Relaxed point defects in NaSn3Se6 (C2/m)

Each is one defect in a periodic cell, named by the atoms that it adds and removes. Nearby atoms may have rearranged, and its site needn't be the most stable one. Unless it was free, the lattice is the bulk crystal's, which may come from another functional.

One Se vacancy (Na5Se29Sn15), relaxed in r2SCAN:
49
Lattice="0 -11.6794 0 -7.8554 17.5191 -7.2418 16.856 -17.5191 -0.0233" pbc="T T T"
Sn 9.08 -9.61 -7.181
Sn 5.645 -7.764 -7.244
Sn 5.639 -3.963 -7.16
Sn 2.235 -1.914 -7.202
Sn -1.17 0.002 -7.195
Sn 2.247 1.892 -7.224
Sn 2.252 5.833 -7.229
Sn -4.52 5.873 -7.23
Sn -1.172 7.738 -7.196
Sn -4.504 13.574 -7.244
Sn 9.046 -1.931 -7.096
Sn 5.641 0.014 -7.138
Se 3.35 -7.788 -5.706
Se 3.345 -3.879 -5.659
Se -0.004 -1.953 -5.654
Se 0.037 1.948 -5.686
Se -3.335 3.91 -5.748
Se 0.036 5.827 -5.655
Se 6.523 -9.732 -5.565
Se 6.619 -5.88 -5.58
Se 10.244 -3.854 -5.618
Se 6.747 -1.956 -5.584
Se 3.316 -0.043 -5.609
Se -3.295 0.183 -5.572
Se -3.307 7.661 -5.609
Se 10.216 -11.774 -5.55
Na 11.321 -17.453 -3.614
Na 7.899 -11.605 -3.645
Na 4.511 -5.914 -3.596
Na -2.257 5.858 -3.579
Na 1.012 -0.033 -3.548
Se 2.311 -5.649 -1.764
Se 2.34 -9.885 -1.699
Se -1.402 -7.866 -1.745
Se 8.98 -17.553 -1.568
Se 8.991 -13.622 -1.564
Se 5.652 -11.683 -1.598
Se 12.316 -11.653 -1.552
Se 5.64 -3.888 -1.556
Se 12.36 -19.447 -1.477
Se 12.308 -15.618 -1.512
Se 8.966 -9.722 -1.514
Se 5.557 -7.781 -1.46
Se 2.231 -1.939 -1.496
Se -1.123 -3.909 -1.401
Se -1.092 0.005 -1.374
Sn 6.74 -13.586 -0.029
Sn 3.192 -7.724 -0.016
Sn 0.059 -6.02 -0.035
